Relaxed crystal structures

Ba5SiO4Cl6 (C2/c), relaxed in r2SCAN+rVV10:
{"group": "C2/c", "cell": {"a": 9.364, "b": 14.681, "c": 11.734, "beta": 104.79}, "sites": [["Ba", "4e", 0, 0.7015, 0.25], ["Ba", "8f", 0.0501, 0.1278, 0.4795], ["Ba", "8f", 0.1507, 0.4234, 0.133], ["Si", "4e", 0, 0.9227, 0.25], ["O", "8f", 0.0797, 0.0196, 0.8678], ["O", "8f", 0.1226, 0.1442, 0.7145], ["Cl", "4c", 0.25, 0.25, 0], ["Cl", "4e", 0, 0.2588, 0.25], ["Cl", "8f", 0.1333, 0.3499, 0.5504], ["Cl", "8f", 0.1803, 0.4708, 0.868]]}

CaTi(BO3)2 (R-3), relaxed in r2SCAN+rVV10:
{"group": "R-3", "cell": {"a": 4.81, "c": 15.484}, "sites": [["Ca", "3a", 0, 0, 0], ["Ti", "3b", 0, 0, 0.5], ["B", "6c", 0, 0, 0.2389], ["O", "18f", 0.259, -0.0472, 0.2408]]}

BaMn(BO3)2 (R-3), relaxed in r2SCAN+rVV10:
{"group": "R-3", "cell": {"a": 4.862, "c": 16.994}, "sites": [["Ba", "3a", 0, 0, 0], ["Mn", "3b", 0, 0, 0.5], ["B", "6c", 0, 0, 0.2257], ["O", "18f", 0.2344, -0.0784, 0.2315]]}

Ba3As4O12Br2 (P-3), relaxed in r2SCAN+rVV10:
{"group": "P-3", "cell": {"a": 4.882, "c": 17.611}, "sites": [["Ba", "1a", 0, 0, 0], ["Ba", "2c", 0, 0, 0.3314], ["As", "2d", "1/3", "2/3", 0.1659], ["As", "2d", "1/3", "2/3", 0.8346], ["O", "6g", 0.3873, -0.0003, 0.1064], ["O", "6g", 0.6168, 0.0007, 0.2246], ["Br", "2d", "1/3", "2/3", 0.4201]]}

Ba3SrB8O16 (P2), relaxed in r2SCAN+rVV10:
{"group": "P2", "cell": {"a": 12.393, "b": 4.389, "c": 6.881, "beta": 90.12}, "sites": [["Sr", "1a", 0, 0.26, 0], ["Ba", "1b", 0, 0.737, 0.5], ["Ba", "1c", 0.5, 0.7566, 0], ["Ba", "1d", 0.5, 0.2419, 0.5], ["B", "2e", 0.1902, 0.8279, 0.8849], ["B", "2e", 0.8068, 0.1668, 0.6433], ["B", "2e", 0.3013, 0.6669, 0.364], ["B", "2e", 0.7021, 0.3291, 0.1197], ["O", "2e", 0.0896, 0.7354, 0.8567], ["O", "2e", 0.9076, 0.2577, 0.6736], ["O", "2e", 0.4028, 0.7592, 0.3444], ["O", "2e", 0.6018, 0.237, 0.1543], ["O", "2e", 0.2071, 0.1457, 0.902], ["O", "2e", 0.7893, 0.8509, 0.622], ["O", "2e", 0.2838, 0.3505, 0.378], ["O", "2e", 0.7186, 0.6452, 0.0977]]}

Ba3SrB8O16 (P2), relaxed in r2SCAN:
{"group": "P2", "cell": {"a": 12.38, "b": 4.397, "c": 7.017, "beta": 90.01}, "sites": [["Sr", "1a", 0, 0.26, 0], ["Ba", "1b", 0, 0.7341, 0.5], ["Ba", "1c", 0.5, 0.756, 0], ["Ba", "1d", 0.5, 0.2399, 0.5], ["B", "2e", 0.19, 0.825, 0.8829], ["B", "2e", 0.8069, 0.1666, 0.6456], ["B", "2e", 0.3016, 0.6668, 0.3616], ["B", "2e", 0.7019, 0.3262, 0.1215], ["O", "2e", 0.0894, 0.7337, 0.8538], ["O", "2e", 0.9078, 0.2561, 0.6761], ["O", "2e", 0.4033, 0.7578, 0.3417], ["O", "2e", 0.6015, 0.2355, 0.1567], ["O", "2e", 0.2075, 0.1419, 0.9008], ["O", "2e", 0.7889, 0.8516, 0.6237], ["O", "2e", 0.2835, 0.3511, 0.3755], ["O", "2e", 0.719, 0.6416, 0.0992]]}

Ba3SrB8O16 (P2/c), relaxed in r2SCAN+rVV10:
{"group": "P2/c", "cell": {"a": 24.82, "b": 4.393, "c": 6.849, "beta": 89.8}, "sites": [["Sr", "2e", 0, 0.2671, 0.25], ["Ba", "2f", 0.5, 0.2579, 0.25], ["Ba", "4g", 0.2457, 0.2428, 0.7527], ["B", "4g", 0.0918, 0.8293, 0.1241], ["B", "4g", 0.1455, 0.6697, 0.6282], ["B", "4g", 0.3459, 0.6679, 0.8783], ["B", "4g", 0.3998, 0.1679, 0.8778], ["O", "4g", 0.0419, 0.7378, 0.0887], ["O", "4g", 0.1959, 0.762, 0.5994], ["O", "4g", 0.2955, 0.76, 0.9057], ["O", "4g", 0.4502, 0.2599, 0.9043], ["O", "4g", 0.1002, 0.1461, 0.1474], ["O", "4g", 0.137, 0.3538, 0.6472], ["O", "4g", 0.3545, 0.3517, 0.8607], ["O", "4g", 0.3912, 0.8516, 0.8604]]}

Ba3SrB8O16 (Pnc2), relaxed in r2SCAN+rVV10:
{"group": "Pnc2", "cell": {"a": 13.792, "b": 12.388, "c": 4.389}, "sites": [["Sr", "2a", 0, 0, 0.26], ["Ba", "2b", 0.5, 0, 0.2619], ["Ba", "4c", 0.2427, 0, 0.7417], ["B", "4c", 0.9458, 0.1958, 0.8291], ["B", "4c", 0.4327, 0.1961, 0.8336], ["B", "4c", 0.8268, 0.8042, 0.1703], ["B", "4c", 0.311, 0.8039, 0.1691], ["O", "4c", 0.9331, 0.0947, 0.7363], ["O", "4c", 0.4175, 0.0955, 0.7418], ["O", "4c", 0.84, 0.9056, 0.2604], ["O", "4c", 0.325, 0.9047, 0.2613], ["O", "4c", 0.9535, 0.2124, 0.1471], ["O", "4c", 0.4427, 0.2134, 0.1496], ["O", "4c", 0.8171, 0.7861, 0.8548], ["O", "4c", 0.3017, 0.7867, 0.8528]]}

BaB2O4 (P21/c), relaxed in r2SCAN+rVV10:
{"group": "P2_1/c", "cell": {"a": 5.727, "b": 11.521, "c": 4.958, "beta": 108.71}, "sites": [["Ba", "4e", 0.181, 0.1032, 0.3286], ["B", "4e", 0.2846, 0.7306, 0.7945], ["B", "4e", 0.4618, 0.5848, 0.5457], ["O", "4e", 0.1358, 0.7357, 0.992], ["O", "4e", 0.3064, 0.0114, 0.8645], ["O", "4e", 0.3719, 0.6117, 0.7816], ["O", "4e", 0.4964, 0.6888, 0.4018]]}

BaB2O4 (P21/c), relaxed in r2SCAN:
{"group": "P2_1/c", "cell": {"a": 5.76, "b": 11.551, "c": 4.973, "beta": 108.4}, "sites": [["Ba", "4e", 0.1832, 0.1034, 0.3313], ["B", "4e", 0.2841, 0.731, 0.792], ["B", "4e", 0.4607, 0.5847, 0.544], ["O", "4e", 0.1361, 0.7363, 0.9903], ["O", "4e", 0.3078, 0.0121, 0.8672], ["O", "4e", 0.3725, 0.6124, 0.7802], ["O", "4e", 0.4932, 0.688, 0.3972]]}
